Relaxed surfaces of Pd3Se2 (R32)

Miller indices refer to the conventional cell with roughly a = 6.5 Å, c = 7.9 Å. A slab's termination, or an adsorbate's site, needn't be the most stable one. Unless it was free, the lattice is the bulk crystal's, which may come from another functional.

A (01-12) slab with S added as an adsorbate (18 Pd, 1 S and 12 Se atoms), relaxed in RPBE with the first 16 atoms held:
31
Lattice="4.6441 6.5737 0 -4.6441 6.5737 0 0 0 24.107" pbc="T T F"
Se -1.063 6.654 5.951
Se 3.581 6.654 5.951
Pd -3.378 6.051 6.666
Pd 1.266 6.051 6.666
Pd -0.17 1.634 7.668
Pd -0.17 8.208 7.668
Pd -1.12 5.655 8.319
Pd 3.524 5.655 8.319
Se -1.229 3.248 9.163
Se -3.459 6.463 9.165
Se 1.185 6.463 9.165
Se -1.229 9.822 9.163
Pd 1.139 2.371 9.996
Pd 1.139 8.945 9.996
Pd -0.025 4.87 10.804
Pd -0.025 11.444 10.804
Pd -1.183 8.941 11.613
Pd -1.193 2.428 11.698
Se 3.47 6.496 12.345
Se 1.229 3.281 12.43
Se -1.189 6.497 12.388
Se 1.034 9.803 12.466
Pd -3.545 5.791 13.208
Pd 1.169 5.861 13.209
Pd 0.181 1.777 14.173
Pd 2 8.404 14.36
Pd -1.187 5.544 14.808
Pd 3.459 5.965 14.895
S -1.14 3.274 15.395
Se -3.459 6.505 15.592
Se 1.077 6.45 15.638

A (01-12) slab with S added as an adsorbate (18 Pd, 1 S and 12 Se atoms), relaxed in RPBE with the first 16 atoms held:
31
Lattice="4.6441 6.5737 0 -4.6441 6.5737 0 0 0 24.107" pbc="T T F"
Se -1.063 6.654 5.951
Se 3.581 6.654 5.951
Pd -3.378 6.051 6.666
Pd 1.266 6.051 6.666
Pd -0.17 1.634 7.668
Pd -0.17 8.208 7.668
Pd -1.12 5.655 8.319
Pd 3.524 5.655 8.319
Se -1.229 3.248 9.163
Se -3.459 6.463 9.165
Se 1.185 6.463 9.165
Se -1.229 9.822 9.163
Pd 1.139 2.371 9.996
Pd 1.139 8.945 9.996
Pd -0.025 4.87 10.804
Pd -0.025 11.444 10.804
Pd -1.197 8.948 11.597
Pd -1.186 2.399 11.658
Se 1.182 3.237 12.43
Se -1.243 6.51 12.407
Se 3.461 6.487 12.394
Se 1.115 9.825 12.454
Pd 1.194 5.667 13.203
Pd -3.592 5.754 13.313
Pd 0.048 8.111 13.942
Pd 0.018 1.813 14.195
Pd -1.116 5.584 14.811
Pd 3.358 6.046 14.936
S -1.191 3.38 15.337
Se -3.577 6.602 15.639
Se 1.048 6.612 15.609

A (01-12) slab (18 Pd and 12 Se atoms), relaxed in RPBE with the first 16 atoms held:
30
Lattice="4.6441 6.5737 0 -4.6441 6.5737 0 0 0 24.107" pbc="T T F"
Se -1.063 6.654 5.951
Se 3.581 6.654 5.951
Pd -3.378 6.051 6.666
Pd 1.266 6.051 6.666
Pd -0.17 1.634 7.668
Pd -0.17 8.208 7.668
Pd -1.12 5.655 8.319
Pd 3.524 5.655 8.319
Se -1.229 3.248 9.163
Se -3.459 6.463 9.165
Se 1.185 6.463 9.165
Se -1.229 9.822 9.163
Pd 1.139 2.371 9.996
Pd 1.139 8.945 9.996
Pd -0.025 4.87 10.804
Pd -0.025 11.444 10.804
Pd -1.179 8.929 11.613
Pd -1.212 2.418 11.678
Se 1.211 3.304 12.437
Se -1.196 6.465 12.394
Se 3.465 6.456 12.429
Se 1.051 9.812 12.464
Pd -3.495 5.683 13.266
Pd 1.125 5.779 13.262
Pd 0.208 1.695 13.959
Pd 2.021 8.361 14.142
Pd -1.187 6.235 14.861
Pd 3.456 6.07 14.966
Se -3.502 6.712 15.633
Se 1.11 6.657 15.668
